Computed properties of Nb3Ru4Ni (I4/mmm)

This crystal was modelled from Nb3Ru4Cu (I4/mmm; itself a constructed crystal) by replacing Cu by Ni.

We optimised the atoms and lattice with plane-wave PBEsol in our DFT code, keeping the symmetry. We then ran the hybrid HSE06 (our DFT code) and r2SCAN (VASP) on the result. For comparison we relaxed it with the machine-learned potential PET-OMat-S.

Computing times, on virtual CPUs of a shared AMD EPYC server
Method | k-points | One run
PBEsol (our DFT code) | 9×9×9 | 93 s on 1 CPU
r2SCAN (VASP) | 9×9×9 | not given
MS1 (VASP) | 9×9×9 | not given
HSE06 (our DFT code) | 7×7×7 | 3.3 min on 12 CPUs
PET-OMat-S | n/a | under 1 s on 1 CPU
One run is the wall time to compute the 8-atom cell from scratch, at fixed geometry with those k-points, plus any analysis of its bands, orbitals and charges, which differs between methods.

A machine-learned potential finds that this structure, once disturbed, distorts and gains at least 9 meV per atom. HSE06 tends to make a metal's bands too wide and its moments too large, so a GGA is often nearer to measurement. The density of states is a broadened average over interpolated bands, and can be 20% or more from the value at the Fermi level itself. The spins were started parallel, and another order may lie lower.

data_Nb3Ru4Ni
_symmetry_space_group_name_H-M 'I4/mmm'
_symmetry_Int_Tables_number 139
_cell_length_a 4.412
_cell_length_b 4.412
_cell_length_c 12.053
_cell_angle_alpha 90
_cell_angle_beta 90
_cell_angle_gamma 90
loop_
_atom_site_label
_atom_site_fract_x
_atom_site_fract_y
_atom_site_fract_z
Ni1 0 0 0.5
Nb1 0 0 0
Nb2 0 0 0.261
Ru1 0 0.5 0.1261

Property | Method and value
Formation energy (eV/atom) | PBEsol gives −0.161, PET-OMat-S gives −0.146
Spin moment per atom (μB) | PBEsol gives 0.04, HSE06 gives 0.13, r2SCAN gives 0.07
Volume per atom (Å³) | PBEsol gives 14.66, PET-OMat-S gives 15.27
Bulk modulus (GPa) | PBEsol gives 254, PET-OMat-S gives 222
Density of states at E_F (states/eV per atom) | PBEsol gives 0.94, HSE06 gives 0.18, r2SCAN gives 0.77
Shear modulus (GPa) | PBEsol gives 88, PET-OMat-S gives 66
Debye temperature from elasticity (K) | PBEsol gives 396, PET-OMat-S gives 345

It has no band gap in PBEsol, and the states at the Fermi level are mainly Ni d and Ru d. It has none in HSE06 either.

At 0 K, PBEsol finds it unstable, with imaginary vibration at the zone centre (down to 75i cm⁻¹).